Relaxed structures from a DFT study of these cases:
- an O vacancy with added 2 H near the interface of amorphous Al2O3 on amorphous SiO2
- an O vacancy near the interface of amorphous Al2O3 on amorphous SiO2

They can include metastable forms and reference structures, such as a clean host or a free molecule. Learned potentials proposed many of the starting structures, and made any amorphous part.

A periodic cell (Al52H2O147Si35, charge +3, net moment 1 μB), relaxed in r2SCAN:
236
Lattice="11 0 0 0 11 0 0 0 24.3453" pbc="T T T"
Al 2.511 2.793 0.024
Al 5.505 1.052 0.061
O 0.934 2.009 0.212
O 3.977 8.993 0.177
Si 7.091 7.491 0.307
O 3.125 6.048 0.362
O 4.099 2.052 0.476
Si 8.831 5.221 0.462
Al 5.956 4.895 0.636
O 2.127 10.588 0.599
Al 10.553 2.941 0.835
Al 0.443 0.39 0.854
Al 9.933 7.746 1.092
O 7.605 4.423 1.23
O 9.732 1.472 1.338
O 6.055 6.66 1.314
O 8.153 8.338 1.26
Al 3.688 10.332 1.432
O 1.866 8.092 1.487
O 5.252 0.127 1.641
O 2.545 3.474 1.693
O 9.509 6.086 1.71
Al 2.545 6.508 1.906
O 5.376 4.051 2.044
Al 4.119 2.881 2.146
O 10.939 3.743 2.39
O 10.582 8.442 2.499
Al 8.569 1.262 2.622
O 0.526 10.873 2.601
Al 1.277 9.228 2.749
O 7.603 10.791 2.83
Al 7.781 9.068 2.888
Al 7.038 4.025 3.014
O 3.074 9.932 3.033
O 7.081 2.201 3.056
Al 1.572 3.767 3.128
Al 10.105 5.123 3.08
O 1.524 5.663 3.14
Al 5.551 6.742 3.066
Al 5.926 0.772 3.206
O 3.805 6.692 3.212
O 4.364 1.828 3.555
O 6.442 8.148 3.664
O 8.652 4.354 3.781
Al 0.282 0.855 4.018
O 1.468 2.128 4.036
O 6.211 5.379 3.997
O 9.591 1.429 4.081
O 2.987 4.007 4.226
O 8.774 8.53 4.231
Al 10.399 7.89 4.258
O 1.071 8.525 4.356
O 10.232 6.156 4.495
Al 2.907 5.763 4.57
Al 3.762 10.266 4.604
O 5.505 10.65 4.575
Al 3.092 2.316 4.906
Al 7.425 8.059 5.37
O 2.963 0.54 5.548
Al 9.071 5.103 5.49
O 0.27 10.84 5.526
Al 9.35 2.352 5.567
O 3.34 8.844 5.597
O 10.608 3.588 5.697
O 4.202 5.624 5.802
Al 6.04 5.763 5.778
O 7.822 6.348 5.816
Al 1.559 8.384 6.006
O 1.823 6.626 6.143
Al 6.454 10.822 6.102
O 8.235 3.58 6.201
O 7.893 9.741 6.185
O 5.863 7.544 6.302
O 10.448 8.389 6.334
O 6.532 1.477 6.37
Al 9.687 10.243 6.457
Al 1.636 0.171 6.625
O 3.209 2.965 6.609
O 9.473 1.081 6.79
Al 4.499 8.475 6.813
O 5.914 4.388 7.015
Al 6.921 2.938 7.1
Al 4.13 4.428 7.154
O 9.884 5.563 7.243
O 5.368 9.956 7.187
Al 10.744 4 7.374
O 1.71 9.575 7.463
Al 10.081 7.275 7.677
O 1.209 1.412 7.79
Al 1.817 6.011 7.798
O 1.372 4.317 7.9
Al 2.39 2.824 8.289
O 3.498 5.899 8.306
O 10.03 10.29 8.271
Al 10.471 1.135 8.359
H 8.959 5.228 8.477
O 9.98 2.904 8.582
O 3.849 8.425 8.555
O 0.608 7.067 8.654
O 8.667 7.827 8.705
O 4.095 3.469 8.803
O 7.036 2.799 8.93
Al 5.75 9.848 8.875
Al 2.312 9.271 9.111
O 7.323 10.596 9.119
O 8.458 5.11 9.336
Al 4.572 6.844 9.344
Al 8.776 9.579 9.282
O 5.014 0.327 9.549
Al 5.636 3.846 9.5
O 5.936 5.643 9.498
Al 7.498 6.644 9.561
O 6.047 8.19 9.673
Al 8.798 3.336 9.85
O 1.803 2.715 10.02
Al 6.665 1.066 10.132
O 2.436 10.759 10.069
O 10.866 0.869 10.267
Al 0.644 6.728 10.526
O 1.997 8.057 10.529
O 8.409 1.621 10.627
Al 1.573 1.193 10.902
O 9.089 10.031 10.936
O 5.7 2.825 11.015
Al 4.123 10.956 11.022
O 10.088 3.951 11.116
O 10.204 7.465 11.144
Si 9.546 0.526 11.208
H 3.504 3.411 11.182
Al 1.099 3.922 11.238
O 4.325 6.92 11.17
O 7.585 7.115 11.29
Al 5.902 7.938 11.52
O 4.147 9.281 11.58
O 6.013 0.227 11.719
Si 3.173 8.001 11.695
O 3.049 3.986 11.815
O 7.713 4.029 11.95
O 3.114 0.994 12.064
O 1.072 5.632 12.108
Si 9.004 7.281 12.192
O 0.877 2.393 12.348
Si 6.352 3.282 12.455
Si 9.239 4.351 12.483
O 9.871 0.831 12.749
O 9.231 5.864 12.952
O 2.474 7.615 13.073
O 6.097 8.354 13.139
O 5.28 4.261 13.183
Si 6.252 0.478 13.334
O 8.729 8.4 13.3
O 6.744 2.037 13.391
Si 3.681 4.024 13.372
Si 10.683 2.055 13.454
Si 1.702 6.238 13.532
O 9.756 3.374 13.634
Si 3.351 1.049 13.719
O 4.777 0.363 13.995
Si 7.335 8.837 14.047
O 3.399 2.622 14.106
O 2.849 5.207 14.051
O 7.28 10.482 14.05
O 2.189 0.2 14.409
O 0.561 6.512 14.592
O 0.154 1.658 14.914
O 7.261 8.153 15.476
Si 1.14 0.575 15.616
Si 0.005 6.498 16.141
O 0.321 10.32 16.136
O 9.754 5.486 16.317
O 10.479 7.97 16.523
O 1.993 1.243 16.774
O 1.24 6.028 17.038
Si 6.924 7.945 17.052
O 5.462 7.276 17.236
Si 10.774 9.345 17.318
O 8.219 1.189 17.633
O 7.873 6.774 17.634
Si 8.88 5.515 17.705
O 7.049 9.465 17.656
O 1.633 3.562 17.772
O 3.128 8.039 17.849
O 8.228 4.019 17.861
O 3.525 5.47 18.085
O 9.497 9.967 18.053
Si 1.913 2.037 18.174
Si 1.942 5.098 18.155
Si 4.25 6.929 18.234
Si 8.049 10.641 18.238
O 0.818 9.092 18.502
Si 8.083 2.557 18.573
O 3.33 1.923 18.94
O 9.872 5.931 18.912
Si 2.34 8.911 18.948
O 3.056 10.338 19.043
O 0.814 1.298 19.146
O 6.602 2.361 19.228
O 1.281 5.318 19.622
O 9.175 2.493 19.794
O 4.701 7.07 19.8
O 7.507 10.931 19.752
Si 3.479 0.623 19.905
Si 6.454 1.089 20.236
Si 10.809 5.694 20.209
O 4.993 0.454 20.326
O 2.42 8.125 20.355
Si 0.868 1.134 20.787
Si 3.734 7.48 21.047
O 9.972 4.647 21.109
O 2.426 0.804 21.152
Si 9.834 3.064 21.17
O 0.042 6.889 21.23
O 0.36 2.547 21.366
O 10.893 0.051 21.474
O 6.726 1.636 21.712
O 4.447 8.664 21.905
O 3.403 6.262 22.037
O 9.777 8.854 22.179
O 8.98 2.613 22.471
Si 10.971 7.803 22.527
Si 9.972 10.376 22.636
O 8.53 0.071 22.803
Si 7.846 1.529 22.846
O 1.419 8.46 22.827
O 2.671 3.967 23.157
Si 5.027 9.269 23.249
O 5.213 10.836 23.239
Si 3.564 5.293 23.324
O 5.144 4.911 23.512
O 6.384 8.462 23.645
O 7.93 6.291 23.941
O 10.525 7.156 23.956
O 10.635 10.301 24.127
O 9.897 4.225 24.242
O 7.066 1.778 24.251
Al 2.164 8.897 24.266

A periodic cell (Al52H2O147Si35, charge +4), relaxed in r2SCAN:
236
Lattice="11 0 0 0 11 0 0 0 24.3453" pbc="T T T"
Al 5.519 0.993 0.057
O 0.941 1.939 0.185
Si 7.142 7.454 0.232
O 3.969 8.949 0.161
O 3.111 5.979 0.288
Si 8.865 5.188 0.407
O 4.093 1.936 0.533
Al 5.99 4.814 0.58
O 2.117 10.537 0.62
Al 10.601 2.913 0.821
Al 0.44 0.348 0.884
Al 9.974 7.728 1.008
O 7.644 4.384 1.198
O 6.132 6.601 1.244
O 8.199 8.308 1.196
O 9.771 1.462 1.367
Al 3.708 10.305 1.414
O 1.874 8.052 1.481
O 5.322 0.003 1.609
O 2.522 3.411 1.624
O 9.517 6.064 1.673
Al 2.614 6.498 1.822
O 5.4 3.972 1.992
Al 4.085 2.859 2.219
O 10.963 3.76 2.383
O 10.602 8.422 2.434
Al 8.602 1.245 2.643
O 0.555 10.869 2.648
Al 7.894 9.038 2.844
Al 1.312 9.214 2.754
O 7.673 10.753 2.828
Al 7.013 3.958 2.978
Al 9.996 5.054 3.045
O 3.96 6.693 3.041
Al 5.695 6.745 2.973
O 3.09 9.899 3.028
O 7.088 2.143 3.054
Al 1.609 3.732 3.076
Al 5.962 0.674 3.164
O 1.753 5.59 3.167
O 4.376 1.647 3.515
O 6.55 8.125 3.619
O 8.599 4.307 3.793
Al 0.307 0.87 4.05
O 3.308 3.827 3.961
O 6.169 5.345 3.972
O 9.618 1.446 4.108
O 1.486 2.179 4.084
Al 10.43 7.819 4.138
Al 3.252 5.568 4.243
O 8.849 8.525 4.243
O 10.248 6.099 4.433
O 1.039 8.505 4.369
Al 3.775 10.277 4.594
O 5.541 10.58 4.572
Al 3.159 2.26 4.887
Al 7.459 8.073 5.348
Al 9.073 5.098 5.503
O 3.004 0.559 5.58
Al 9.346 2.36 5.596
O 3.28 8.891 5.617
O 0.315 10.857 5.563
O 10.59 3.613 5.742
Al 6.033 5.783 5.743
O 4.11 5.661 5.761
O 7.811 6.346 5.774
Al 1.461 8.488 6.066
Al 6.463 10.819 6.096
O 8.213 3.583 6.221
O 7.905 9.743 6.187
O 5.836 7.549 6.252
O 6.49 1.477 6.385
O 1.576 6.846 6.531
O 10.444 8.476 6.493
Al 9.7 10.238 6.511
O 3.114 3.056 6.554
Al 1.66 0.241 6.657
O 9.484 1.09 6.811
Al 4.475 8.491 6.78
O 5.853 4.413 6.976
Al 6.874 2.954 7.087
Al 4.067 4.473 7.132
O 5.375 9.953 7.179
O 9.843 5.582 7.261
Al 10.732 4.037 7.413
O 1.716 9.682 7.532
O 1.206 1.469 7.831
Al 10.14 7.263 7.751
O 1.334 4.356 8.043
Al 1.792 6.049 7.985
Al 2.359 2.863 8.312
O 10.023 10.351 8.345
Al 10.459 1.167 8.39
O 3.502 5.921 8.37
H 8.945 5.26 8.507
O 9.965 2.932 8.621
O 3.886 8.477 8.573
O 4.063 3.471 8.772
O 8.705 7.839 8.787
O 7 2.824 8.927
Al 5.741 9.862 8.865
O 0.479 6.83 8.981
Al 2.409 9.413 9.112
O 7.319 10.609 9.115
Al 8.771 9.605 9.32
O 8.472 5.141 9.387
Al 4.604 6.894 9.353
O 5.031 0.361 9.541
Al 5.601 3.877 9.488
O 5.941 5.671 9.509
Al 7.509 6.676 9.614
O 6.068 8.213 9.695
Al 8.777 3.372 9.876
Al 6.685 1.086 10.092
O 1.762 2.771 10.084
O 2.489 10.87 10.086
O 10.874 0.894 10.337
O 1.997 8.215 10.522
O 8.41 1.661 10.623
Al 0.586 7.061 10.715
Al 1.581 1.212 10.939
O 5.656 2.91 11.021
O 9.035 10.081 10.978
Al 4.173 0.063 11.051
Si 9.528 0.562 11.243
H 3.487 3.404 11.211
O 10.164 4.017 11.153
O 4.304 6.995 11.175
Al 1.078 3.835 11.377
O 7.561 7.15 11.354
O 10.168 7.674 11.363
Al 5.899 8.001 11.541
O 4.162 9.37 11.577
O 6.008 0.319 11.728
Si 3.185 8.107 11.685
O 3.036 3.992 11.836
O 7.75 4.037 11.894
O 1.141 5.714 11.878
O 3.125 1.077 12.088
Si 8.931 7.346 12.316
Si 6.354 3.35 12.435
O 0.867 2.384 12.458
Si 9.247 4.383 12.499
O 9.808 0.873 12.791
O 9.202 5.89 12.976
O 2.395 7.7 13.014
O 5.3 4.354 13.17
O 6.04 8.444 13.156
Si 6.241 0.564 13.352
O 6.737 2.122 13.395
Si 3.711 4.084 13.375
Si 1.687 6.285 13.438
O 8.654 8.445 13.421
Si 10.632 2.057 13.537
Si 3.343 1.131 13.749
O 9.744 3.41 13.661
O 4.768 0.439 14.009
O 2.837 5.286 13.966
O 3.422 2.706 14.142
Si 7.248 8.917 14.11
O 7.246 10.56 14.082
O 2.166 0.285 14.408
O 0.492 6.447 14.453
O 0.083 1.646 14.993
O 7.145 8.21 15.512
Si 1.118 0.568 15.647
Si 10.979 6.435 16.048
O 0.35 10.259 16.101
O 9.708 5.455 16.238
O 10.508 7.918 16.444
O 1.962 1.213 16.817
O 1.239 5.919 16.878
Si 6.875 7.936 17.087
O 5.424 7.252 17.242
Si 10.771 9.285 17.271
O 8.212 1.156 17.62
Si 8.847 5.482 17.645
O 7.849 6.749 17.582
O 7.008 9.437 17.724
O 1.585 3.521 17.811
O 8.199 3.986 17.81
O 3.08 7.999 17.852
O 3.505 5.429 18.007
O 9.473 9.912 17.959
Si 1.921 5.073 18.084
Si 1.89 2.005 18.222
Si 4.207 6.888 18.221
Si 8.05 10.61 18.236
O 0.777 9.032 18.488
Si 8.077 2.532 18.552
O 9.857 5.898 18.833
O 3.323 1.895 18.954
Si 2.3 8.877 18.955
O 2.993 10.314 19.059
O 0.808 1.262 19.206
O 6.611 2.326 19.233
O 1.281 5.407 19.533
O 9.195 2.503 19.75
O 4.66 7.006 19.782
O 7.56 10.914 19.764
Si 3.479 0.587 19.911
Si 10.802 5.72 20.134
Si 6.46 1.039 20.225
O 5.007 0.375 20.261
O 2.397 8.097 20.362
Si 0.883 1.098 20.848
Si 3.705 7.422 21.034
Si 9.824 3.073 21.14
O 10.036 4.648 21.058
O 10.982 6.945 21.135
O 2.458 0.802 21.184
O 0.311 2.488 21.422
O 10.975 10.973 21.564
O 6.688 1.557 21.716
O 4.433 8.589 21.904
O 3.371 6.18 21.991
O 9.731 8.835 22.244
O 8.878 2.71 22.405
Si 10.952 7.778 22.488
Si 9.988 10.35 22.698
O 8.602 0.145 22.84
Si 7.831 1.559 22.829
O 1.394 8.442 22.814
O 2.73 3.85 23.113
Si 5.022 9.221 23.23
O 5.2 10.79 23.221
Si 3.576 5.207 23.267
O 5.165 4.869 23.467
O 6.396 8.431 23.608
O 7.975 6.248 23.868
O 10.552 7.058 23.9
O 7.046 1.789 24.236
O 9.941 4.184 24.222
Al 2.157 8.868 24.248
O 10.61 10.21 24.213
Al 2.545 2.687 24.334

A periodic cell (Al52H2O147Si35, charge +2), relaxed in r2SCAN:
236
Lattice="11 0 0 0 11 0 0 0 24.3453" pbc="T T T"
Al 2.501 2.829 0.021
Al 5.502 1.081 0.073
O 0.923 2.045 0.188
O 3.98 9.015 0.202
Si 7.068 7.537 0.327
O 4.121 2.126 0.444
O 3.073 6.092 0.357
Si 8.828 5.273 0.487
Al 5.942 4.959 0.649
O 2.142 10.63 0.57
Al 0.441 0.416 0.809
Al 10.507 2.951 0.795
O 7.59 4.471 1.223
Al 9.901 7.804 1.154
O 9.701 1.458 1.268
O 6.014 6.714 1.324
O 8.112 8.394 1.284
Al 3.677 10.364 1.441
O 1.84 8.134 1.499
O 5.216 0.198 1.665
O 2.548 3.501 1.691
O 9.512 6.136 1.718
Al 2.429 6.501 1.896
Al 4.138 2.936 2.115
O 5.365 4.131 2.059
O 10.875 3.68 2.37
Al 8.545 1.31 2.576
O 10.562 8.508 2.551
O 0.525 10.908 2.553
Al 1.255 9.259 2.768
O 7.554 10.857 2.814
O 1.26 5.641 2.949
Al 7.659 9.124 2.898
O 7.083 2.281 3.043
Al 7.092 4.115 3.027
O 3.068 9.956 3.033
Al 1.513 3.755 3.09
Al 10.288 5.234 3.059
Al 5.462 6.767 3.083
Al 5.919 0.861 3.229
O 3.687 6.637 3.227
O 4.362 1.933 3.556
O 8.72 4.465 3.733
O 6.312 8.211 3.661
Al 0.251 0.895 3.962
O 9.576 1.499 4.022
O 1.468 2.131 3.996
O 6.225 5.447 3.998
O 8.68 8.568 4.189
O 2.829 4.09 4.264
Al 10.343 8 4.344
O 1.077 8.566 4.383
O 10.254 6.257 4.511
Al 3.786 10.288 4.593
O 5.5 10.75 4.602
Al 2.93 5.785 4.701
Al 3.073 2.357 4.891
Al 9.104 5.176 5.432
Al 7.417 8.118 5.411
O 2.94 0.551 5.494
Al 9.362 2.435 5.51
O 3.473 8.805 5.529
O 0.204 10.904 5.457
O 10.611 3.682 5.652
O 4.272 5.628 5.809
Al 6.092 5.804 5.8
O 7.852 6.402 5.82
Al 1.754 8.359 5.941
O 8.24 3.654 6.131
O 1.902 6.602 6.124
O 10.251 8.484 6.241
O 7.831 9.822 6.172
Al 6.401 10.903 6.166
O 6.496 1.552 6.442
O 5.897 7.584 6.371
Al 9.634 10.313 6.405
Al 1.593 0.179 6.545
O 3.3 2.958 6.585
O 9.438 1.159 6.736
Al 4.514 8.496 6.875
O 5.962 4.45 7.017
Al 6.976 3.02 7.112
Al 4.189 4.434 7.182
Al 10.79 4.077 7.336
O 10.023 5.685 7.279
O 1.74 9.581 7.286
O 5.317 10.012 7.262
Al 10.131 7.418 7.643
O 1.201 1.435 7.703
O 1.448 4.313 7.779
Al 1.827 6.031 7.883
Al 2.422 2.817 8.228
O 10.024 10.346 8.2
Al 10.462 1.198 8.29
O 3.536 5.84 8.31
O 0.803 7.483 8.447
O 10.011 2.974 8.518
H 9.114 5.36 8.546
O 3.737 8.332 8.535
O 8.689 7.883 8.694
O 4.164 3.421 8.807
O 7.137 2.969 8.911
Al 5.765 9.853 8.936
Al 1.997 8.952 8.982
O 7.317 10.627 9.111
Al 8.789 9.626 9.24
O 8.524 5.197 9.332
Al 4.571 6.811 9.368
Al 5.687 3.817 9.55
O 5.964 5.63 9.536
Al 7.519 6.671 9.557
O 6.005 8.193 9.673
O 4.995 0.197 9.799
Al 8.8 3.373 9.775
O 1.83 2.679 9.937
O 2.17 10.545 9.922
O 10.803 0.937 10.179
Al 6.677 0.952 10.336
O 8.406 1.644 10.574
O 1.982 7.886 10.622
Al 0.663 6.513 10.668
Al 1.455 1.207 10.829
Al 3.69 10.694 10.818
O 9.177 10.029 10.877
O 5.783 2.654 11.029
H 3.452 3.41 11.088
O 9.989 3.918 11.111
Al 1.078 3.987 11.094
Si 9.52 0.552 11.158
O 4.379 6.873 11.202
O 10.244 7.421 11.174
O 7.601 7.177 11.275
Al 5.914 7.957 11.551
O 4.074 9.214 11.645
Si 3.168 7.871 11.749
O 3.034 3.975 11.757
O 6.588 10.983 11.81
O 2.937 0.822 11.947
O 7.649 4.016 12.07
O 0.851 2.41 12.234
Si 9.019 7.282 12.195
O 0.995 5.519 12.294
Si 6.351 3.164 12.511
Si 9.2 4.337 12.495
O 9.872 0.844 12.698
O 9.19 5.858 12.961
O 5.229 4.132 13.168
O 2.548 7.452 13.157
O 6.102 8.291 13.199
Si 3.634 3.897 13.321
O 8.731 8.397 13.318
Si 6.364 0.345 13.356
Si 10.704 2.074 13.377
O 6.727 1.945 13.485
Si 3.333 0.883 13.578
O 9.777 3.375 13.64
Si 1.716 6.115 13.638
O 4.779 0.222 13.727
O 3.361 2.451 13.965
O 2.832 5.027 14.119
Si 7.342 8.756 14.118
O 7.23 10.383 14.314
O 2.233 0.057 14.397
O 0.634 6.482 14.734
O 0.251 1.645 14.806
O 7.316 7.986 15.516
Si 1.173 0.542 15.552
O 0.277 10.353 16.116
Si 0.031 6.502 16.246
O 9.782 5.488 16.418
O 10.491 7.98 16.586
O 2.018 1.221 16.719
Si 6.955 7.882 17.091
O 1.229 6.061 17.208
O 5.489 7.217 17.278
Si 10.782 9.384 17.323
O 7.075 9.426 17.648
O 8.219 1.173 17.659
O 1.663 3.546 17.75
Si 8.911 5.501 17.801
O 7.893 6.75 17.76
O 3.15 8.005 17.835
O 8.265 4 17.932
Si 1.931 2.01 18.119
O 9.511 9.973 18.098
Si 1.952 5.059 18.238
O 3.534 5.444 18.178
Si 8.045 10.618 18.249
Si 4.264 6.905 18.268
O 0.877 9.185 18.472
Si 8.096 2.53 18.61
O 3.338 1.892 18.909
Si 2.383 8.915 18.915
O 9.9 5.907 19.015
O 3.181 10.3 19.011
O 0.819 1.275 19.08
O 6.606 2.354 19.247
O 1.287 5.182 19.716
O 4.707 7.106 19.83
O 7.47 10.903 19.754
Si 3.499 0.604 19.886
O 9.167 2.43 19.85
Si 6.464 1.091 20.265
Si 10.83 5.615 20.304
O 2.405 8.132 20.331
O 4.987 0.508 20.402
Si 0.86 1.103 20.719
O 2.401 0.732 21.097
Si 3.716 7.514 21.059
Si 9.859 2.997 21.212
O 9.943 4.584 21.179
O 0.407 2.526 21.319
O 0.111 6.777 21.348
O 10.831 0.058 21.383
O 6.791 1.655 21.725
O 4.409 8.708 21.919
O 3.389 6.29 22.037
O 9.837 8.826 22.112
O 9.09 2.482 22.546
Si 0.011 7.796 22.563
Si 9.974 10.352 22.576
O 1.463 8.458 22.831
O 8.497 10.97 22.78
Si 7.882 1.458 22.878
O 2.652 4.004 23.152
Si 3.538 5.333 23.333
Si 5.011 9.298 23.262
O 5.198 10.866 23.255
O 5.119 4.961 23.53
O 6.37 8.489 23.636
O 7.923 6.347 23.965
O 10.53 7.251 24.017
O 10.674 10.334 24.045
O 9.871 4.273 24.229
O 7.098 1.728 24.274
Al 2.165 8.923 24.282

A periodic cell (Al52H2O147Si35, charge +2), relaxed in r2SCAN:
236
Lattice="11 0 0 0 11 0 0 0 24.3453" pbc="T T T"
Al 2.388 8.396 0.029
Al 5.376 1.029 0.109
Al 2.499 2.92 0.132
O 2.887 6.352 0.212
Si 7.112 7.432 0.226
O 1.042 1.965 0.333
O 4.183 8.747 0.328
Si 8.893 5.178 0.41
O 4.09 2.187 0.489
Al 5.991 4.833 0.574
O 2.33 10.298 0.567
Al 0.824 0.226 0.693
Al 10.518 2.826 0.806
O 9.471 1.526 1.144
O 7.644 4.363 1.136
O 6.064 6.559 1.177
Al 9.838 7.769 1.204
O 8.081 8.325 1.226
Al 3.795 10.064 1.555
O 5.121 0.216 1.718
O 9.523 6.055 1.661
O 1.871 8 1.693
O 2.634 3.696 1.778
Al 2.384 6.322 1.939
O 5.432 4.13 2.079
Al 4.177 2.953 2.164
O 10.919 3.549 2.383
Al 8.498 1.267 2.506
O 0.595 10.883 2.46
O 10.502 8.553 2.566
Al 7.407 9.103 2.795
Al 1.242 9.218 2.821
O 7.483 10.845 2.752
Al 5.44 6.782 2.908
Al 7.121 4.111 2.978
Al 10.324 5.15 2.979
O 1.2 5.539 2.983
O 5.811 8.463 2.985
O 7.087 2.276 3.083
O 3.048 9.911 3.142
Al 5.929 0.865 3.23
Al 1.514 3.684 3.2
O 3.696 6.436 3.196
O 4.418 2.001 3.631
O 8.75 4.368 3.699
Al 0.307 0.886 3.869
O 9.585 1.357 3.921
O 1.654 1.994 3.905
O 6.347 5.614 3.96
O 8.388 8.427 4.075
O 10.134 6.295 4.299
Al 10.186 8.023 4.287
O 2.769 4.062 4.467
O 0.956 8.585 4.473
Al 3.855 10.311 4.632
O 5.542 10.842 4.663
Al 3.045 5.751 4.763
Al 3.162 2.334 4.977
Al 9.381 2.429 5.305
O 10.863 3.356 5.336
Al 9.095 5.24 5.311
O 0.231 10.907 5.42
O 3.002 0.542 5.607
O 3.542 8.836 5.583
Al 6.194 5.962 5.771
Al 7.862 8.244 5.763
O 4.359 5.739 5.919
Al 1.86 8.36 5.906
O 7.988 6.427 6.037
O 8.399 3.691 6.081
O 1.972 6.622 6.07
O 6.083 7.756 6.15
O 7.946 10.058 6.118
Al 6.472 0.053 6.201
O 9.828 8.367 6.18
Al 9.669 10.47 6.368
Al 1.581 0.134 6.542
O 6.526 1.691 6.59
O 9.474 1.285 6.662
O 3.516 2.962 6.747
O 10.29 5.524 6.694
Al 4.709 8.567 6.849
Al 10.918 3.95 6.944
O 6.103 4.614 7.038
Al 7.112 3.178 7.12
Al 4.343 4.529 7.319
O 1.655 9.498 7.33
O 5.58 10.025 7.269
O 1.477 4.252 7.634
Al 9.792 6.954 7.563
O 1.223 1.436 7.661
Al 1.768 5.964 7.707
Al 2.37 2.789 8.141
O 10.068 10.527 8.133
Al 10.461 1.334 8.247
O 10.158 3.126 8.345
O 3.361 5.805 8.48
O 0.438 6.91 8.496
O 8.765 8.124 8.545
O 3.974 8.723 8.503
O 8.713 5.714 8.759
O 7.434 3.262 8.921
O 4.423 3.708 9.05
Al 2.388 9.334 8.989
Al 5.663 9.6 8.994
Al 8.893 9.744 9.146
Al 9.005 4.061 9.271
Al 7.717 7.002 9.395
O 7.287 10.356 9.368
O 5.027 0.107 9.733
O 6.197 7.908 9.65
Al 5.99 3.647 9.849
O 1.948 2.789 9.873
O 2.374 10.819 9.954
O 10.829 1.058 10.123
Al 3.953 5.247 10.122
Al 0.67 6.662 10.268
O 1.872 8.094 10.287
Al 6.635 0.609 10.547
O 5.782 5.291 10.474
Al 1.586 1.279 10.744
O 9.624 9.837 10.762
O 8.293 1.135 10.933
O 9.641 4.105 10.889
O 6.002 2.399 11.114
O 4.032 6.807 11.11
H 10.234 8.596 11.096
Al 3.974 10.806 11.098
Si 9.696 0.42 11.162
Al 1.395 4.05 11.173
O 7.84 6.819 11.151
Al 5.885 7.001 11.264
O 10.354 7.562 11.297
O 3.191 4.294 11.648
Si 2.94 7.922 11.565
O 3.681 9.271 11.823
O 3.036 0.995 12.022
O 5.76 10.912 11.976
O 0.887 2.455 12.1
Si 9.013 7.137 12.229
O 7.514 4.04 12.44
Si 9.079 4.287 12.378
Si 6.402 2.921 12.647
O 10.224 0.623 12.674
O 2.029 7.346 12.77
O 6.027 7.735 12.845
O 0.966 4.913 12.929
O 9.392 5.766 12.963
Si 3.631 4.035 13.246
O 8.56 8.282 13.24
Si 10.799 2.017 13.276
O 5.205 3.784 13.278
O 9.811 3.285 13.393
Si 6.026 0.241 13.541
O 6.848 1.66 13.547
H 0.232 4.559 13.464
Si 3.156 1.126 13.668
Si 1.796 6.109 13.774
O 2.959 2.723 13.926
Si 7.037 8.412 13.904
O 3.195 5.357 14.092
O 4.579 0.576 14.177
O 6.795 10.007 14.191
O 2.04 0.197 14.357
O 0.168 1.799 14.813
O 0.801 6.507 14.924
O 7.046 7.705 15.338
Si 1.036 0.651 15.567
O 0.131 10.468 16.133
Si 0.035 6.571 16.364
O 9.844 5.48 16.458
O 10.41 8.044 16.534
O 1.924 1.311 16.711
Si 6.879 7.798 16.953
O 5.434 7.16 17.293
Si 10.691 9.435 17.314
O 1.157 6.25 17.447
O 7.075 9.376 17.395
O 8.149 1.155 17.618
O 7.868 6.72 17.634
O 1.621 3.671 17.698
Si 8.886 5.482 17.795
O 3.158 8.099 17.833
O 8.238 3.978 17.906
Si 1.852 2.131 18.095
O 9.427 9.967 18.133
Si 7.939 10.578 18.151
O 3.449 5.519 18.319
Si 4.218 6.963 18.31
Si 1.873 5.128 18.355
O 0.816 9.196 18.419
Si 8.026 2.506 18.588
O 3.251 1.982 18.891
Si 2.318 8.966 18.897
O 0.712 1.446 19.05
O 9.806 5.941 19.047
O 3.032 10.392 19.001
O 6.53 2.323 19.21
O 7.25 10.804 19.61
O 1.154 5.103 19.807
O 4.691 7.219 19.849
Si 3.37 0.691 19.875
O 9.065 2.417 19.852
Si 6.354 1.04 20.206
O 2.343 8.163 20.307
O 4.849 0.551 20.399
Si 10.707 5.621 20.363
Si 0.731 1.211 20.68
O 2.27 0.848 21.072
Si 3.646 7.545 21.057
O 10.689 0.117 21.224
Si 9.696 3.026 21.233
O 9.743 4.616 21.184
O 0.253 2.585 21.369
O 0.049 6.752 21.422
O 6.741 1.518 21.671
O 3.341 6.235 21.936
O 4.303 8.67 22.011
O 9.912 8.874 22.108
O 8.902 2.539 22.55
Si 9.981 10.421 22.521
Si 0.04 7.823 22.611
O 8.483 10.968 22.807
Si 7.782 1.419 22.883
O 1.537 8.354 22.9
O 2.481 4.088 23.251
Si 3.422 5.382 23.3
Si 5.052 9.183 23.313
O 5.151 10.755 23.342
O 6.449 8.371 23.485
O 4.956 4.927 23.591
O 7.998 6.248 23.872
O 10.795 10.514 23.896
O 10.535 7.328 24.07
O 6.929 1.73 24.224
O 10.012 4.215 24.221
